Relaxed structures from a DFT study of O on S's site in free-standing monolayer 1T-SnS2

They can include metastable forms and reference structures, such as a clean host or a free molecule. Learned potentials proposed many of the starting structures, and made any amorphous part.

A slab (OS71Sn36, charge +2), relaxed in r2SCAN+rVV10:
108
Lattice="21.931 0 0 -10.9655 18.9928 0 0 0 19" pbc="T T F"
S 20.624 1.619 7.695
S -0.234 3.48 7.697
S 2.038 0.929 8.003
S 3.612 4.192 8.069
S 5.47 7.381 8.136
S 9.133 13.725 8.138
S 10.965 16.929 8.071
S 5.541 1.021 8.186
S 9.166 1.046 8.245
S 7.308 4.205 8.177
S 10.978 4.211 8.242
S 1.725 7.352 8.234
S 9.144 7.377 8.186
S 12.809 7.373 8.241
S 3.64 10.545 8.193
S 7.307 10.55 8.17
S 10.973 10.545 8.187
S 14.632 10.539 8.242
S -5.465 13.692 8.245
S 1.819 13.718 8.248
S 5.478 13.729 8.194
S 12.802 13.721 8.178
S -7.255 16.843 8.187
S 7.286 16.984 8.236
S 16.536 1.049 8.334
S 12.824 1.06 8.275
S 14.649 4.208 8.285
S 18.328 4.186 8.345
S -1.782 7.306 8.332
S 16.47 7.361 8.285
S -3.647 10.517 8.274
S -0.02 10.525 8.279
S -1.825 13.703 8.27
S -3.636 16.868 8.254
S 0.011 16.881 8.27
S 3.665 16.907 8.279
Sn 0.119 0.113 9.426
Sn 1.787 2.999 9.424
Sn 3.647 6.288 9.545
Sn 9.168 15.851 9.547
Sn 5.464 3.143 9.605
Sn 7.3 6.321 9.623
Sn 5.487 9.482 9.632
Sn 9.136 9.494 9.641
Sn 7.322 12.66 9.633
Sn 10.966 12.67 9.624
Sn -9.131 15.848 9.607
Sn -7.235 18.945 9.648
Sn 10.959 -0.001 9.736
Sn 9.129 3.164 9.693
Sn 12.785 3.174 9.737
Sn 10.954 6.332 9.688
Sn 14.608 6.334 9.739
Sn 1.854 9.532 9.696
Sn 12.783 9.5 9.688
Sn 16.433 9.493 9.737
Sn -3.661 12.662 9.736
Sn -0.001 12.67 9.734
Sn 3.657 12.657 9.679
Sn 14.614 12.665 9.694
Sn -5.467 15.804 9.71
Sn -1.826 15.823 9.735
Sn 1.817 15.819 9.735
Sn 5.462 15.781 9.697
Sn -3.631 18.985 9.71
Sn -1.745 3.114 9.794
Sn 16.453 3.185 9.766
Sn 18.258 6.31 9.766
Sn -1.851 9.534 9.767
Sn 3.608 18.989 9.768
Sn -0.005 6.54 9.917
Sn 7.125 18.887 9.92
O 0.041 2.082 10.356
S 1.698 5.054 10.932
S 9.262 18.153 10.936
S 3.545 2.112 11.03
S -9.198 18.026 11.031
S 7.264 2.123 11.139
S 5.412 5.252 11.057
S 9.101 5.281 11.135
S 3.632 8.365 11.087
S 7.288 8.426 11.098
S 10.944 8.449 11.14
S 5.492 11.597 11.11
S 9.137 11.627 11.099
S 12.768 11.63 11.136
S -7.347 14.8 11.139
S 7.361 14.824 11.089
S 10.948 14.839 11.059
S 10.959 2.114 11.19
S 14.657 2.098 11.222
S 18.414 2.061 11.208
S -1.72 5.176 11.207
S 12.783 5.278 11.191
S 16.461 5.264 11.243
S -3.629 8.409 11.22
S 14.611 8.443 11.191
S -5.492 11.604 11.189
S -1.83 11.617 11.218
S 1.849 11.605 11.174
S 3.664 14.748 11.175
S -3.659 14.768 11.2
S 0.004 14.766 11.206
S -5.484 17.934 11.169
S -1.83 17.937 11.2
S 1.814 17.928 11.219
S 0.023 8.537 11.303
S 5.408 17.864 11.305

A slab (OS71Sn36, charge +2), relaxed in r2SCAN+rVV10:
108
Lattice="21.931 0 0 -10.9655 18.9928 0 0 0 19" pbc="T T F"
S 1.889 1.022 7.828
S 20.045 1.022 7.827
S 0.001 4.292 7.828
S 5.534 1.059 8.037
S 16.397 1.06 8.036
S 3.683 4.237 7.983
S 18.249 4.238 7.983
S -1.855 7.432 8.038
S 1.856 7.43 8.036
S -7.286 16.836 8.039
S 7.288 16.837 8.036
S 10.967 16.85 7.983
S 7.342 4.238 8.141
S 14.591 4.239 8.143
S 5.512 7.406 8.141
S 16.42 7.406 8.145
S -0.001 10.576 8.136
S 9.138 13.683 8.143
S 12.795 13.683 8.145
S -3.636 16.871 8.137
S 3.636 16.873 8.133
S 9.161 1.077 8.165
S 12.771 1.076 8.165
S 10.965 4.239 8.206
S 9.153 7.396 8.217
S 12.781 7.396 8.22
S 7.325 10.544 8.207
S 10.967 10.537 8.22
S 14.607 10.545 8.211
S -3.684 10.562 8.17
S 3.685 10.563 8.165
S -5.489 13.688 8.17
S -1.835 13.714 8.182
S 1.836 13.713 8.179
S 5.489 13.689 8.166
S 0 16.893 8.179
Sn 0.002 0.109 9.285
Sn -1.731 3.112 9.287
Sn 1.733 3.111 9.29
Sn 3.651 0.004 9.402
Sn 18.282 0.004 9.398
Sn 0.001 6.326 9.401
Sn 5.446 3.164 9.504
Sn 16.486 3.164 9.506
Sn -3.633 6.301 9.506
Sn 3.634 6.301 9.505
Sn -9.153 15.862 9.508
Sn 9.155 15.862 9.507
Sn 7.31 6.331 9.639
Sn 14.623 6.331 9.644
Sn -1.823 9.498 9.585
Sn 1.825 9.498 9.578
Sn 0.001 12.667 9.641
Sn 10.966 12.665 9.644
Sn -5.48 15.832 9.586
Sn -1.824 15.827 9.641
Sn 1.825 15.827 9.638
Sn 5.481 15.832 9.579
Sn -3.656 18.991 9.579
Sn 3.657 18.991 9.579
Sn 9.132 3.167 9.668
Sn 12.801 3.167 9.666
Sn 10.966 6.336 9.7
Sn -5.479 9.491 9.673
Sn 5.48 9.491 9.668
Sn 9.142 9.496 9.701
Sn 12.79 9.495 9.702
Sn -7.314 12.669 9.673
Sn -3.65 12.666 9.668
Sn 3.651 12.666 9.665
Sn 7.315 12.669 9.668
Sn 0.001 18.989 9.664
O 0.001 2.113 10.06
S 3.506 2.107 10.872
S 18.427 2.106 10.87
S -1.747 5.15 10.871
S 1.75 5.149 10.872
S -9.209 18.071 10.871
S 9.21 18.073 10.87
S 5.424 5.242 11.025
S 16.51 5.241 11.027
S 0.003 8.361 11
S 10.966 14.843 11.028
S -5.551 17.981 11.001
S 5.555 17.98 10.999
S 7.23 2.108 11.052
S 10.967 2.103 11.127
S 14.703 2.108 11.053
S 9.113 5.266 11.137
S 12.818 5.265 11.138
S -3.61 8.373 11.056
S 3.612 8.374 11.052
S 7.289 8.426 11.137
S 14.643 8.426 11.141
S -5.474 11.612 11.133
S -1.818 11.578 11.102
S 1.82 11.576 11.098
S 5.477 11.612 11.128
S 9.141 11.635 11.139
S 12.791 11.635 11.141
S -7.347 14.846 11.057
S -3.676 14.797 11.102
S 0.001 14.774 11.11
S 3.678 14.798 11.097
S 7.348 14.846 11.053
S -1.858 17.948 11.098
S 1.86 17.947 11.097
S 10.966 8.442 11.173

A slab (OS71Sn36), relaxed in r2SCAN+rVV10:
108
Lattice="21.931 0 0 -10.9655 18.9928 0 0 0 19" pbc="T T F"
S 1.876 1.027 7.911
S 20.053 1.026 7.912
S 0 4.279 7.914
S 3.658 4.225 8.017
S 18.273 4.223 8.015
S 10.964 16.877 8.016
S 9.145 1.049 8.121
S 12.787 1.048 8.124
S 16.423 1.049 8.064
S 5.507 1.051 8.059
S 7.312 4.219 8.086
S 10.965 4.215 8.106
S 14.617 4.217 8.084
S -1.835 7.41 8.064
S 1.836 7.411 8.067
S 5.48 7.393 8.092
S 9.136 7.388 8.098
S 12.792 7.387 8.094
S 16.45 7.391 8.085
S -3.652 10.561 8.125
S 0.001 10.565 8.133
S 3.653 10.561 8.134
S 7.303 10.556 8.117
S 10.963 10.552 8.099
S 14.626 10.555 8.107
S -5.474 13.714 8.123
S 5.473 13.714 8.135
S 9.131 13.715 8.093
S 12.796 13.715 8.087
S -7.295 16.863 8.06
S -3.643 16.875 8.125
S 3.644 16.874 8.133
S 7.292 16.862 8.068
S -1.823 13.718 8.153
S 1.826 13.718 8.159
S 0.001 16.877 8.153
Sn 0 0.105 9.377
Sn -1.737 3.113 9.378
Sn 1.736 3.114 9.379
Sn 3.651 0.003 9.476
Sn 18.28 0.003 9.481
Sn 5.445 3.166 9.514
Sn 16.484 3.166 9.514
Sn -3.637 6.299 9.515
Sn 0 6.327 9.482
Sn 3.637 6.299 9.52
Sn 14.629 6.326 9.546
Sn -9.157 15.859 9.514
Sn 9.156 15.859 9.52
Sn 7.305 0.003 9.574
Sn 10.965 0.002 9.605
Sn 14.626 0.002 9.58
Sn 9.127 3.167 9.57
Sn 12.803 3.167 9.57
Sn 7.301 6.326 9.551
Sn 10.965 6.33 9.56
Sn -5.479 9.487 9.571
Sn -1.827 9.491 9.58
Sn 1.827 9.491 9.585
Sn 5.479 9.487 9.582
Sn 9.136 9.497 9.566
Sn 12.794 9.497 9.561
Sn -7.317 12.67 9.572
Sn -3.657 12.661 9.606
Sn 0 12.66 9.623
Sn 3.657 12.661 9.618
Sn 7.316 12.67 9.583
Sn 10.965 12.672 9.553
Sn -5.488 15.831 9.575
Sn -1.83 15.828 9.617
Sn 1.829 15.828 9.623
Sn 5.487 15.831 9.586
O -0.001 2.111 10.156
S 3.537 2.108 10.919
S 18.393 2.11 10.92
S -1.769 5.174 10.921
S 1.767 5.173 10.923
S -9.196 18.04 10.918
S 9.197 18.042 10.922
S 7.264 2.121 11.017
S 10.965 2.124 11.047
S 14.666 2.123 11.019
S 5.454 5.257 10.998
S 9.129 5.278 11.027
S 12.803 5.279 11.025
S 16.476 5.259 10.994
S -3.643 8.395 11.02
S -0.002 8.399 11.017
S 3.64 8.394 11.027
S 7.309 8.429 11.034
S 10.967 8.44 11.028
S 14.623 8.43 11.026
S -5.494 11.6 11.049
S 9.147 11.613 11.035
S 12.786 11.613 11.029
S -7.343 14.807 11.018
S 7.344 14.809 11.028
S 10.967 14.807 10.999
S -5.519 17.959 11.009
S 5.519 17.961 11.017
S -1.834 11.59 11.07
S 1.83 11.59 11.076
S 5.494 11.6 11.061
S -3.673 14.778 11.066
S -0.002 14.773 11.089
S 3.67 14.779 11.076
S -1.841 17.95 11.065
S 1.838 17.951 11.07

A slab (OS71Sn36, charge +1, net moment 1 μB), relaxed in r2SCAN+rVV10:
108
Lattice="21.931 0 0 -10.9655 18.9928 0 0 0 19" pbc="T T F"
S 1.883 1.028 7.903
S 20.054 1.026 7.894
S 0.005 4.283 7.9
S 3.667 4.227 8.029
S 18.269 4.226 8.008
S 10.966 16.873 8.011
S 5.517 1.055 8.074
S 12.78 1.056 8.144
S 16.415 1.051 8.057
S 7.32 4.221 8.121
S 10.962 4.217 8.143
S 14.608 4.22 8.101
S -1.838 7.418 8.06
S 1.845 7.418 8.073
S 5.488 7.396 8.121
S 9.138 7.387 8.134
S 12.787 7.387 8.122
S 16.444 7.396 8.097
S 10.963 10.547 8.124
S -3.659 10.564 8.139
S 0.004 10.568 8.143
S 7.305 10.552 8.146
S 14.623 10.554 8.13
S -5.475 13.71 8.141
S 5.477 13.706 8.148
S 9.13 13.707 8.105
S 12.798 13.709 8.101
S -7.289 16.859 8.065
S -3.641 16.878 8.144
S 3.641 16.874 8.139
S 7.29 16.854 8.06
S 9.148 1.058 8.152
S 3.663 10.561 8.155
S -1.826 13.718 8.171
S 1.829 13.716 8.174
S 0 16.884 8.173
Sn 0 0.107 9.359
Sn -1.733 3.112 9.357
Sn 1.734 3.112 9.37
Sn 3.65 0.004 9.469
Sn 18.282 0.004 9.456
Sn 5.445 3.165 9.534
Sn 16.487 3.165 9.51
Sn -3.635 6.3 9.51
Sn 0 6.326 9.465
Sn 3.635 6.3 9.532
Sn -9.155 15.86 9.514
Sn 9.155 15.86 9.514
Sn 7.306 0 9.599
Sn 10.966 -0.001 9.641
Sn 14.626 0 9.587
Sn 9.129 3.167 9.619
Sn 12.803 3.167 9.609
Sn 7.306 6.329 9.587
Sn 10.966 6.333 9.6
Sn 14.626 6.328 9.565
Sn -5.479 9.489 9.6
Sn -1.825 9.494 9.588
Sn 1.825 9.494 9.6
Sn 5.479 9.489 9.622
Sn 9.14 9.496 9.601
Sn 12.792 9.496 9.592
Sn -7.315 12.67 9.602
Sn -3.653 12.664 9.635
Sn 0 12.663 9.638
Sn 3.654 12.664 9.643
Sn 7.316 12.67 9.613
Sn 10.966 12.668 9.569
Sn -5.484 15.832 9.592
Sn -1.827 15.828 9.638
Sn 1.827 15.828 9.636
Sn 5.485 15.832 9.591
O -0.001 2.112 10.141
S 3.524 2.108 10.928
S 18.404 2.11 10.911
S -1.765 5.166 10.914
S 1.759 5.166 10.926
S -9.203 18.047 10.918
S 9.2 18.05 10.913
S 14.682 2.12 11.034
S 5.447 5.256 11.027
S 16.485 5.256 11.003
S -3.635 8.387 11.032
S -0.003 8.384 11.024
S -7.347 14.817 11.036
S 7.348 14.821 11.039
S 10.966 14.814 11.007
S -5.533 17.965 11.026
S 5.534 17.969 11.017
S 7.253 2.117 11.051
S 10.969 2.118 11.085
S 9.128 5.279 11.069
S 12.81 5.279 11.058
S 3.632 8.389 11.052
S 7.308 8.431 11.071
S 10.969 8.443 11.065
S 14.628 8.429 11.052
S -5.49 11.602 11.074
S -1.828 11.585 11.088
S 1.826 11.587 11.095
S 5.49 11.607 11.089
S 9.149 11.62 11.061
S 12.786 11.618 11.054
S -3.674 14.783 11.089
S 0.001 14.773 11.106
S 3.675 14.787 11.091
S -1.845 17.947 11.093
S 1.85 17.949 11.088

A slab (OS71Sn36), relaxed in HSE06:
108
Lattice="21.9573 0 0 -10.9787 19.0156 0 0 0 19" pbc="T T F"
S 1.877 1.03 7.947
S 20.08 1.03 7.948
S -0.001 4.279 7.948
S 5.509 1.056 8.091
S 9.153 1.057 8.146
S 12.804 1.057 8.145
S 16.449 1.057 8.092
S 3.662 4.227 8.052
S 7.322 4.227 8.124
S 10.978 4.225 8.146
S 14.635 4.227 8.124
S 18.295 4.227 8.052
S -1.839 7.412 8.092
S 1.839 7.411 8.092
S 5.491 7.397 8.124
S 9.15 7.396 8.141
S 12.807 7.396 8.142
S 16.466 7.397 8.124
S -3.662 10.568 8.146
S 0 10.57 8.14
S 3.662 10.567 8.144
S 7.318 10.565 8.145
S 10.979 10.563 8.141
S 14.639 10.565 8.146
S -5.488 13.73 8.146
S 5.488 13.73 8.144
S 9.148 13.732 8.123
S 12.809 13.731 8.124
S -7.309 16.886 8.091
S -3.654 16.9 8.14
S 3.654 16.9 8.139
S 7.309 16.887 8.091
S 10.979 16.901 8.052
S -1.83 13.734 8.156
S 1.83 13.734 8.155
S 0 16.903 8.156
Sn 0 0.108 9.4
Sn -1.738 3.116 9.401
Sn 1.738 3.116 9.4
Sn 3.654 0.003 9.495
Sn 18.303 0.004 9.497
Sn 5.452 3.17 9.535
Sn 16.505 3.17 9.535
Sn -3.642 6.306 9.535
Sn 0 6.332 9.497
Sn 3.642 6.306 9.535
Sn -9.168 15.879 9.534
Sn 9.168 15.879 9.534
Sn 7.314 0.003 9.582
Sn 10.979 0.003 9.603
Sn 14.644 0.003 9.581
Sn 9.139 3.171 9.59
Sn 12.818 3.171 9.59
Sn 7.31 6.334 9.576
Sn 10.978 6.338 9.591
Sn 14.647 6.334 9.576
Sn -5.486 9.498 9.59
Sn -1.829 9.502 9.581
Sn 1.829 9.502 9.581
Sn 5.486 9.498 9.589
Sn 9.148 9.509 9.591
Sn 12.809 9.509 9.591
Sn -7.326 12.686 9.59
Sn -3.662 12.676 9.603
Sn 0 12.675 9.603
Sn 3.662 12.676 9.602
Sn 7.326 12.686 9.589
Sn 10.979 12.688 9.575
Sn -1.832 15.848 9.604
Sn 1.832 15.848 9.603
Sn -5.494 15.85 9.582
Sn 5.495 15.85 9.58
O 0 2.113 10.165
S 3.542 2.111 10.924
S 18.415 2.112 10.925
S -1.77 5.181 10.924
S 1.77 5.181 10.924
S -9.206 18.062 10.924
S 9.207 18.062 10.924
S 7.274 2.119 11.018
S 10.979 2.119 11.044
S 14.684 2.119 11.017
S 5.458 5.264 11.003
S 9.138 5.282 11.038
S 12.82 5.282 11.037
S 16.499 5.264 11.004
S -3.642 8.409 11.017
S 0 8.414 11.004
S 3.642 8.409 11.017
S 7.312 8.443 11.037
S 14.644 8.442 11.038
S 10.978 8.452 11.042
S -5.494 11.618 11.044
S -1.83 11.609 11.046
S 1.831 11.609 11.045
S 5.494 11.618 11.043
S 9.153 11.631 11.037
S 12.803 11.631 11.037
S -7.347 14.827 11.017
S -3.67 14.796 11.046
S 3.67 14.796 11.045
S 7.347 14.827 11.016
S 10.979 14.827 11.003
S -5.522 17.978 11.004
S -1.84 17.966 11.047
S 1.84 17.966 11.046
S 5.521 17.978 11.004
S 0 14.79 11.053

A slab (OS71Sn36, charge -1, net moment 1 μB), relaxed in r2SCAN+rVV10:
108
Lattice="21.931 0 0 -10.9655 18.9928 0 0 0 19" pbc="T T F"
S 1.869 1.034 7.918
S 20.067 1.034 7.919
S 0.001 4.268 7.919
S 3.661 4.225 8.03
S 18.275 4.225 8.033
S 10.968 16.879 8.033
S 5.516 1.06 8.07
S 9.138 1.06 8.13
S 12.799 1.06 8.131
S 16.421 1.06 8.072
S 7.316 4.213 8.105
S 10.969 4.22 8.131
S 14.621 4.213 8.108
S -1.843 7.414 8.073
S 1.848 7.414 8.072
S 5.478 7.396 8.106
S 9.15 7.393 8.123
S 12.788 7.393 8.125
S 16.458 7.396 8.109
S -3.654 10.55 8.134
S 10.968 10.543 8.125
S 0.002 10.563 8.13
S 3.659 10.55 8.132
S 7.311 10.555 8.132
S 14.626 10.554 8.134
S -5.484 13.719 8.133
S -1.816 13.724 8.149
S 1.821 13.724 8.149
S 5.489 13.72 8.133
S 9.131 13.721 8.109
S 12.806 13.72 8.109
S -7.295 16.855 8.072
S -3.645 16.879 8.128
S 0.003 16.873 8.148
S 3.65 16.88 8.129
S 7.3 16.856 8.073
Sn 0.002 0.109 9.392
Sn -1.732 3.113 9.394
Sn 1.736 3.115 9.391
Sn 3.651 0.006 9.489
Sn 18.285 0.005 9.491
Sn 5.446 3.166 9.532
Sn 16.49 3.166 9.535
Sn -3.632 6.3 9.535
Sn 0.003 6.326 9.491
Sn 3.639 6.3 9.533
Sn -9.154 15.863 9.535
Sn 9.159 15.864 9.536
Sn 7.306 0.005 9.582
Sn 10.968 0.004 9.61
Sn 14.629 0.004 9.584
Sn 9.13 3.168 9.59
Sn 12.806 3.168 9.592
Sn 7.303 6.327 9.574
Sn 10.968 6.331 9.591
Sn 14.634 6.327 9.578
Sn -5.475 9.489 9.595
Sn -1.824 9.492 9.585
Sn 1.829 9.492 9.585
Sn 5.481 9.489 9.592
Sn 9.139 9.499 9.592
Sn 12.797 9.499 9.593
Sn -7.314 12.672 9.595
Sn -3.654 12.663 9.612
Sn 0.003 12.662 9.615
Sn 3.66 12.663 9.612
Sn 7.319 12.673 9.593
Sn 10.968 12.675 9.578
Sn -5.486 15.834 9.584
Sn -1.827 15.831 9.614
Sn 1.832 15.831 9.615
Sn 5.49 15.833 9.585
O 0.002 2.114 10.179
S 3.539 2.121 10.936
S 18.398 2.12 10.939
S -1.772 5.171 10.938
S 1.779 5.171 10.937
S -9.202 18.039 10.937
S 9.207 18.039 10.938
S 7.266 2.119 11.033
S 14.67 2.118 11.036
S 5.445 5.254 11.019
S 16.493 5.253 11.022
S -3.634 8.4 11.037
S 0.003 8.413 11.023
S 3.64 8.4 11.035
S -7.336 14.812 11.037
S 7.341 14.811 11.037
S 10.968 14.821 11.022
S -5.507 17.956 11.021
S 5.512 17.955 11.023
S 10.968 2.129 11.066
S 9.137 5.273 11.055
S 12.799 5.273 11.056
S 7.307 8.442 11.056
S 10.968 8.442 11.059
S 14.628 8.442 11.058
S -5.495 11.6 11.069
S -1.818 11.59 11.073
S 1.824 11.589 11.073
S 5.5 11.6 11.067
S 9.138 11.613 11.057
S 12.798 11.613 11.058
S -3.666 14.791 11.072
S 0.003 14.775 11.082
S 3.671 14.79 11.073
S -1.845 17.944 11.071
S 1.851 17.944 11.072

A slab (OS71Sn36, charge -1, net moment 1 μB), relaxed in r2SCAN+rVV10:
108
Lattice="21.931 0 0 -10.9655 18.9928 0 0 0 19" pbc="T T F"
S 1.865 1.042 7.93
S 20.062 1.042 7.926
S -0.002 4.272 7.939
S 3.654 4.226 8.049
S 18.272 4.228 8.05
S 10.964 16.884 8.024
S 5.509 1.065 8.082
S 9.131 1.065 8.135
S 12.794 1.065 8.134
S 16.416 1.066 8.079
S 7.309 4.215 8.117
S 10.964 4.222 8.138
S 14.618 4.216 8.117
S -1.847 7.412 8.089
S 1.842 7.412 8.086
S 5.472 7.394 8.115
S 9.143 7.392 8.128
S 12.784 7.392 8.129
S 16.455 7.394 8.118
S -3.658 10.548 8.134
S 3.654 10.548 8.133
S 10.963 10.542 8.12
S -0.003 10.56 8.132
S 7.305 10.554 8.131
S 14.622 10.553 8.13
S -5.489 13.721 8.126
S -1.821 13.725 8.142
S 1.816 13.725 8.141
S 5.485 13.721 8.128
S 9.124 13.72 8.099
S 12.801 13.722 8.098
S -7.299 16.863 8.071
S -3.651 16.885 8.126
S -0.003 16.878 8.142
S 3.646 16.884 8.125
S 7.294 16.861 8.068
Sn -0.003 0.109 9.391
Sn -1.735 3.114 9.412
Sn 1.731 3.115 9.414
Sn 3.646 0.008 9.5
Sn 18.28 0.007 9.493
Sn 5.442 3.169 9.548
Sn 16.486 3.169 9.547
Sn -0.002 6.327 9.51
Sn 3.633 6.301 9.548
Sn -9.158 15.865 9.526
Sn 9.154 15.863 9.522
Sn 7.302 0.006 9.587
Sn 10.963 0.007 9.609
Sn 14.625 0.006 9.586
Sn 9.126 3.171 9.6
Sn 12.803 3.171 9.6
Sn -3.637 6.302 9.552
Sn 7.298 6.329 9.585
Sn 10.964 6.333 9.597
Sn 14.629 6.329 9.586
Sn -5.481 9.49 9.596
Sn -1.829 9.494 9.594
Sn 1.825 9.493 9.591
Sn 5.476 9.49 9.595
Sn 9.134 9.501 9.59
Sn 12.792 9.501 9.591
Sn -7.319 12.674 9.586
Sn -3.66 12.664 9.606
Sn -0.002 12.663 9.609
Sn 3.655 12.664 9.606
Sn 7.314 12.674 9.591
Sn 10.963 12.677 9.567
Sn -5.491 15.835 9.58
Sn -1.832 15.832 9.608
Sn 1.827 15.832 9.605
Sn 5.485 15.834 9.581
O -0.004 2.111 10.194
S 18.392 2.117 10.95
S -9.209 18.034 10.938
S 9.203 18.035 10.934
S 3.534 2.118 10.953
S 7.263 2.118 11.044
S 14.664 2.117 11.043
S -1.777 5.173 10.958
S 1.775 5.174 10.957
S 5.442 5.257 11.034
S 16.485 5.256 11.035
S -3.641 8.406 11.047
S -0.001 8.419 11.035
S 3.637 8.405 11.044
S -7.342 14.812 11.029
S 7.339 14.814 11.03
S 10.963 14.822 11.01
S -5.511 17.953 11.025
S 5.507 17.954 11.023
S 10.964 2.128 11.071
S 9.134 5.276 11.064
S 12.794 5.276 11.064
S 7.304 8.447 11.06
S 10.963 8.447 11.06
S 14.623 8.447 11.06
S -5.5 11.605 11.064
S -1.823 11.596 11.071
S 1.819 11.595 11.07
S 5.495 11.604 11.066
S 9.136 11.617 11.052
S 12.792 11.618 11.05
S -3.67 14.791 11.066
S -0.001 14.777 11.074
S 3.665 14.792 11.066
S -1.849 17.943 11.07
S 1.845 17.942 11.068

A slab (OS71Sn36, charge -2), relaxed in r2SCAN+rVV10:
108
Lattice="21.931 0 0 -10.9655 18.9928 0 0 0 19" pbc="T T F"
S 1.866 1.043 7.922
S 20.063 1.027 7.923
S 0.013 4.287 7.931
S 3.636 4.242 8.038
S 18.257 4.243 8.032
S 10.948 16.901 8.029
S 5.505 1.046 8.073
S 12.789 1.045 8.121
S 9.134 1.068 8.127
S 16.423 1.068 8.065
S 7.328 4.237 8.109
S 10.942 4.242 8.128
S 14.635 4.24 8.102
S -1.842 7.416 8.08
S 1.841 7.396 8.076
S 5.478 7.398 8.113
S 9.141 7.377 8.127
S 12.786 7.4 8.129
S 16.449 7.38 8.11
S -3.64 10.571 8.135
S -0.021 10.576 8.129
S 3.674 10.567 8.13
S 7.289 10.57 8.131
S 10.984 10.566 8.127
S 14.601 10.574 8.135
S -5.486 13.723 8.134
S -1.827 13.703 8.142
S 1.82 13.726 8.139
S 5.484 13.701 8.122
S 9.134 13.724 8.106
S 12.798 13.704 8.108
S -7.283 16.879 8.072
S -3.673 16.899 8.123
S 0.017 16.897 8.135
S 3.629 16.898 8.115
S 7.318 16.878 8.062
Sn 0 0.117 9.398
Sn -1.739 3.123 9.396
Sn 1.732 3.118 9.405
Sn 3.646 0.012 9.493
Sn 18.277 0.012 9.487
Sn 5.443 3.175 9.541
Sn 16.481 3.176 9.53
Sn -3.641 6.31 9.54
Sn -0.003 6.336 9.502
Sn 3.633 6.307 9.541
Sn -9.159 15.869 9.536
Sn 9.155 15.871 9.53
Sn 7.302 0.012 9.584
Sn 10.961 0.012 9.601
Sn 14.622 0.013 9.574
Sn 9.125 3.175 9.593
Sn 12.799 3.177 9.588
Sn 7.299 6.335 9.584
Sn 10.963 6.339 9.596
Sn 14.626 6.336 9.581
Sn -5.483 9.498 9.601
Sn -1.831 9.5 9.592
Sn 1.824 9.501 9.588
Sn 5.476 9.496 9.596
Sn 9.134 9.507 9.598
Sn 12.792 9.507 9.6
Sn -7.319 12.681 9.599
Sn -3.661 12.671 9.613
Sn -0.004 12.67 9.61
Sn 3.654 12.671 9.604
Sn 7.314 12.681 9.59
Sn 10.963 12.683 9.581
Sn -5.49 15.84 9.586
Sn -1.833 15.838 9.609
Sn 1.826 15.838 9.602
Sn 5.484 15.841 9.575
O 0.003 2.115 10.188
S 3.507 2.112 10.947
S 18.372 2.115 10.938
S -1.779 5.197 10.946
S 1.765 5.181 10.948
S -9.21 18.073 10.943
S 9.194 18.051 10.937
S 7.284 2.113 11.043
S 14.686 2.113 11.033
S 5.442 5.285 11.031
S 16.481 5.261 11.024
S -3.621 8.393 11.047
S -0.022 8.407 11.033
S 3.649 8.398 11.044
S -7.322 14.808 11.044
S 7.351 14.814 11.033
S 10.941 14.817 11.025
S -5.519 17.966 11.024
S 5.508 17.987 11.017
S 10.941 2.118 11.066
S 9.127 5.282 11.061
S 12.797 5.304 11.061
S 7.28 8.436 11.066
S 10.98 8.441 11.069
S 14.602 8.434 11.067
S -5.497 11.638 11.077
S -1.828 11.603 11.075
S 1.821 11.626 11.073
S 5.488 11.615 11.065
S 12.787 11.627 11.064
S 9.133 11.651 11.063
S -3.691 14.783 11.075
S 0.019 14.773 11.078
S 3.645 14.786 11.065
S -1.846 17.977 11.07
S 1.84 17.954 11.061
